Relaxed structures from a DFT study of cyclo[C(CH2CH3)CH2CH2CH2CH2CH2] adsorbed on Ru(0001)

They can include metastable forms and reference structures, such as a clean host or a free molecule. Learned potentials proposed many of the starting structures, and made any amorphous part.

A slab (C8H15Ru64), relaxed in rev-vdW-DF2 with the first 32 atoms held:
87
Lattice="10.8425 0 0 -5.4212 9.3898 0 0 0 25" pbc="T T F"
Ru 0 1.565 6
Ru 2.711 1.565 6
Ru 5.421 1.565 6
Ru 8.132 1.565 6
Ru -1.355 3.912 6
Ru 1.355 3.912 6
Ru 4.066 3.912 6
Ru 6.777 3.912 6
Ru -2.711 6.26 6
Ru 0 6.26 6
Ru 2.711 6.26 6
Ru 5.421 6.26 6
Ru -4.066 8.607 6
Ru -1.355 8.607 6
Ru 1.355 8.607 6
Ru 4.066 8.607 6
Ru 1.355 0.783 8.138
Ru 4.066 0.783 8.138
Ru 6.777 0.783 8.138
Ru 9.487 0.783 8.138
Ru 0 3.13 8.138
Ru 2.711 3.13 8.138
Ru 5.421 3.13 8.138
Ru 8.132 3.13 8.138
Ru -1.355 5.477 8.138
Ru 1.355 5.477 8.138
Ru 4.066 5.477 8.138
Ru 6.777 5.477 8.138
Ru -2.711 7.825 8.138
Ru 0 7.825 8.138
Ru 2.711 7.825 8.138
Ru 5.421 7.825 8.138
Ru 0.006 1.558 10.277
Ru 2.718 1.557 10.278
Ru 5.437 1.552 10.26
Ru 8.13 1.554 10.26
Ru -1.348 3.911 10.281
Ru 1.362 3.909 10.274
Ru 4.071 3.913 10.282
Ru 6.783 3.915 10.258
Ru 0.004 6.249 10.271
Ru 2.721 6.249 10.272
Ru -2.703 6.256 10.263
Ru 5.428 6.255 10.265
Ru -4.059 8.605 10.272
Ru -1.35 8.606 10.268
Ru 1.36 8.612 10.271
Ru 4.073 8.606 10.267
Ru 1.357 0.779 12.34
Ru 4.046 0.783 12.331
Ru 9.512 0.784 12.33
Ru 0.018 3.133 12.333
Ru 2.699 3.132 12.333
Ru 5.411 3.147 12.325
Ru 8.15 3.148 12.324
Ru -1.353 5.476 12.332
Ru 1.358 5.451 12.326
Ru 4.07 5.478 12.332
Ru 6.78 5.511 12.324
Ru -2.723 7.82 12.328
Ru -0.011 7.809 12.33
Ru 2.728 7.813 12.33
Ru 5.437 7.819 12.328
Ru 6.779 0.776 12.398
H 5.837 2.987 14.296
H 7.689 2.989 14.309
H 0.034 7.808 14.35
H 2.66 7.815 14.359
C 6.765 1.021 14.607
H 4.589 0.768 14.712
H 8.938 0.775 14.732
C 6.761 2.539 14.784
C 5.505 0.423 15.249
C 8.02 0.427 15.261
C 0.086 8.298 15.368
C 2.599 8.301 15.379
H -0.831 7.944 15.866
H 3.513 7.948 15.883
H 1.341 6.663 16.047
H 6.753 4.249 16.114
C 1.34 7.765 16.05
C 6.746 3.153 16.196
H 5.394 0.823 16.281
H 8.119 0.826 16.294
H 7.63 2.849 16.774
H 5.843 2.861 16.751
H 1.335 8.084 17.11

A slab (C8H15Ru64), relaxed in rev-vdW-DF2 with the first 32 atoms held:
87
Lattice="10.8425 0 0 -5.4212 9.3898 0 0 0 25" pbc="T T F"
Ru 0 1.565 6
Ru 2.711 1.565 6
Ru 5.421 1.565 6
Ru 8.132 1.565 6
Ru -1.355 3.912 6
Ru 1.355 3.912 6
Ru 4.066 3.912 6
Ru 6.777 3.912 6
Ru -2.711 6.26 6
Ru 0 6.26 6
Ru 2.711 6.26 6
Ru 5.421 6.26 6
Ru -4.066 8.607 6
Ru -1.355 8.607 6
Ru 1.355 8.607 6
Ru 4.066 8.607 6
Ru 1.355 0.783 8.138
Ru 4.066 0.783 8.138
Ru 6.777 0.783 8.138
Ru 9.487 0.783 8.138
Ru 0 3.13 8.138
Ru 2.711 3.13 8.138
Ru 5.421 3.13 8.138
Ru 8.132 3.13 8.138
Ru -1.355 5.477 8.138
Ru 1.355 5.477 8.138
Ru 4.066 5.477 8.138
Ru 6.777 5.477 8.138
Ru -2.711 7.825 8.138
Ru 0 7.825 8.138
Ru 2.711 7.825 8.138
Ru 5.421 7.825 8.138
Ru 0.007 1.572 10.258
Ru 2.719 1.565 10.266
Ru 5.429 1.559 10.27
Ru 8.132 1.561 10.261
Ru -1.34 3.904 10.259
Ru 1.357 3.905 10.262
Ru 4.075 3.907 10.274
Ru 6.781 3.907 10.278
Ru -2.7 6.258 10.279
Ru 0.005 6.256 10.267
Ru 2.721 6.261 10.274
Ru 5.427 6.26 10.272
Ru -4.057 8.603 10.281
Ru -1.349 8.6 10.27
Ru 1.363 8.601 10.263
Ru 4.071 8.601 10.28
Ru 1.374 0.767 12.336
Ru 4.084 0.776 12.327
Ru 6.756 0.767 12.325
Ru 9.476 0.766 12.331
Ru 2.745 3.131 12.319
Ru 5.421 3.125 12.336
Ru 8.104 3.139 12.32
Ru -1.367 5.484 12.331
Ru 1.365 5.484 12.335
Ru 4.084 5.482 12.329
Ru 6.774 5.483 12.333
Ru -2.699 7.814 12.338
Ru -0.002 7.833 12.333
Ru 2.708 7.818 12.333
Ru 5.423 7.799 12.333
Ru 0.001 3.113 12.388
H 9.55 1.024 14.276
H 1.286 1.145 14.389
H 1.57 5.165 14.406
H 8.596 2.537 14.64
C -0.077 2.855 14.567
H 2.096 2.679 14.824
H -1.037 4.789 14.764
C 9.539 1.998 14.88
C 1.174 2.093 15.006
C -0.229 4.218 15.273
C 1.018 5.08 15.38
H 0.779 6.103 15.701
H 1.766 4.66 16.069
H 5.41 9.191 16.054
C 9.464 1.452 16.322
H -0.609 4.063 16.304
H 8.584 0.795 16.411
C 1.134 1.586 16.459
C -0.095 0.706 16.685
H 2.06 1.029 16.677
H 9.304 2.295 17.017
H 1.111 2.453 17.144
H -0.138 0.36 17.73

A slab (C8H15Ru64), relaxed in rev-vdW-DF2 with the first 32 atoms held:
87
Lattice="10.8425 0 0 -5.4212 9.3898 0 0 0 25" pbc="T T F"
Ru 0 1.565 6
Ru 2.711 1.565 6
Ru 5.421 1.565 6
Ru 8.132 1.565 6
Ru -1.355 3.912 6
Ru 1.355 3.912 6
Ru 4.066 3.912 6
Ru 6.777 3.912 6
Ru -2.711 6.26 6
Ru 0 6.26 6
Ru 2.711 6.26 6
Ru 5.421 6.26 6
Ru -4.066 8.607 6
Ru -1.355 8.607 6
Ru 1.355 8.607 6
Ru 4.066 8.607 6
Ru 1.355 0.783 8.138
Ru 4.066 0.783 8.138
Ru 6.777 0.783 8.138
Ru 9.487 0.783 8.138
Ru 0 3.13 8.138
Ru 2.711 3.13 8.138
Ru 5.421 3.13 8.138
Ru 8.132 3.13 8.138
Ru -1.355 5.477 8.138
Ru 1.355 5.477 8.138
Ru 4.066 5.477 8.138
Ru 6.777 5.477 8.138
Ru -2.711 7.825 8.138
Ru 0 7.825 8.138
Ru 2.711 7.825 8.138
Ru 5.421 7.825 8.138
Ru 0.008 1.564 10.274
Ru 2.714 1.562 10.267
Ru 5.429 1.562 10.279
Ru 8.136 1.558 10.272
Ru -1.346 3.906 10.277
Ru 1.363 3.91 10.27
Ru 4.075 3.91 10.268
Ru 6.781 3.912 10.278
Ru -2.705 6.264 10.259
Ru 0.009 6.251 10.26
Ru 2.719 6.258 10.265
Ru 5.43 6.254 10.267
Ru -4.051 8.6 10.263
Ru -1.361 8.602 10.258
Ru 1.366 8.603 10.281
Ru 4.064 8.603 10.274
Ru 1.343 0.806 12.319
Ru 4.076 0.803 12.336
Ru 6.8 0.794 12.334
Ru 9.48 0.789 12.328
Ru 0.008 3.126 12.336
Ru 2.711 3.146 12.327
Ru 5.429 3.139 12.339
Ru 8.132 3.119 12.333
Ru -1.347 5.442 12.318
Ru 1.38 5.463 12.326
Ru 4.062 5.468 12.333
Ru 6.778 5.458 12.331
Ru 0.019 7.817 12.33
Ru 2.721 7.819 12.333
Ru 5.413 7.825 12.334
Ru -2.693 7.827 12.388
H -0.243 7.748 14.273
H 3.792 0.532 14.4
H 5.587 8.169 14.403
H -1.081 6.164 14.626
C -2.436 7.89 14.567
H 2.06 0.471 14.84
H 7.209 6.092 14.762
C -1.083 7.249 14.874
C -2.394 9.351 15.016
C -3.542 7.077 15.272
C 5.931 7.728 15.376
H 5.162 7.01 15.691
H 5.607 0.062 16.063
H -4.922 8.584 16.069
H -3.22 6.825 16.303
C -0.568 7.443 16.316
H 0.44 7.005 16.399
C 3.489 0.167 16.47
H 3.513 1.245 16.697
C -0.557 8.924 16.691
H -1.219 6.879 17.007
H -2.672 9.101 17.154
H -0.235 9.051 17.736

A slab (C8H15Ru64), relaxed in rev-vdW-DF2 with the first 32 atoms held:
87
Lattice="10.8425 0 0 -5.4212 9.3898 0 0 0 25" pbc="T T F"
Ru 0 1.565 6
Ru 2.711 1.565 6
Ru 5.421 1.565 6
Ru 8.132 1.565 6
Ru -1.355 3.912 6
Ru 1.355 3.912 6
Ru 4.066 3.912 6
Ru 6.777 3.912 6
Ru -2.711 6.26 6
Ru 0 6.26 6
Ru 2.711 6.26 6
Ru 5.421 6.26 6
Ru -4.066 8.607 6
Ru -1.355 8.607 6
Ru 1.355 8.607 6
Ru 4.066 8.607 6
Ru 1.355 0.783 8.138
Ru 4.066 0.783 8.138
Ru 6.777 0.783 8.138
Ru 9.487 0.783 8.138
Ru 0 3.13 8.138
Ru 2.711 3.13 8.138
Ru 5.421 3.13 8.138
Ru 8.132 3.13 8.138
Ru -1.355 5.477 8.138
Ru 1.355 5.477 8.138
Ru 4.066 5.477 8.138
Ru 6.777 5.477 8.138
Ru -2.711 7.825 8.138
Ru 0 7.825 8.138
Ru 2.711 7.825 8.138
Ru 5.421 7.825 8.138
Ru 0.003 1.564 10.265
Ru 2.72 1.574 10.274
Ru 5.424 1.567 10.27
Ru 8.14 1.562 10.27
Ru -1.348 3.905 10.28
Ru 1.374 3.898 10.266
Ru 4.065 3.901 10.272
Ru 6.783 3.904 10.271
Ru -2.702 6.255 10.274
Ru 0.009 6.259 10.283
Ru 2.714 6.26 10.261
Ru 5.435 6.263 10.269
Ru -4.062 8.596 10.268
Ru -1.344 8.598 10.271
Ru 1.362 8.6 10.267
Ru 4.072 8.601 10.258
Ru 1.347 0.764 12.32
Ru 4.086 0.774 12.336
Ru 6.79 0.78 12.329
Ru 9.466 0.768 12.322
Ru -0.023 3.125 12.334
Ru 5.446 3.12 12.328
Ru 8.123 3.126 12.339
Ru -1.366 5.483 12.331
Ru 1.345 5.484 12.337
Ru 4.088 5.49 12.327
Ru 6.8 5.48 12.325
Ru -2.708 7.794 12.323
Ru 0.004 7.828 12.334
Ru 5.429 7.827 12.319
Ru 2.707 7.854 12.321
Ru 2.7 3.13 12.428
H 1.314 0.554 14.258
H 4.371 5.347 14.284
H 3.926 0.79 14.415
H 1.551 5.298 14.365
H 0.311 2.9 14.56
C 2.483 3.298 14.652
H 4.645 3.131 14.983
C 2.332 4.786 15.013
H 3.405 6.695 15.033
C 3.601 5.615 15.073
C 1.214 2.591 15.154
C 1.278 1.078 15.263
C 3.703 2.728 15.4
C 3.775 1.21 15.452
H 0.344 0.684 15.696
C 2.507 0.59 16.022
H 4.67 0.882 16.003
H 1.839 4.863 16.009
H 4.178 5.404 15.989
H -2.86 8.879 15.99
H 0.986 2.973 16.176
H 3.66 3.085 16.456
H 2.411 0.878 17.085
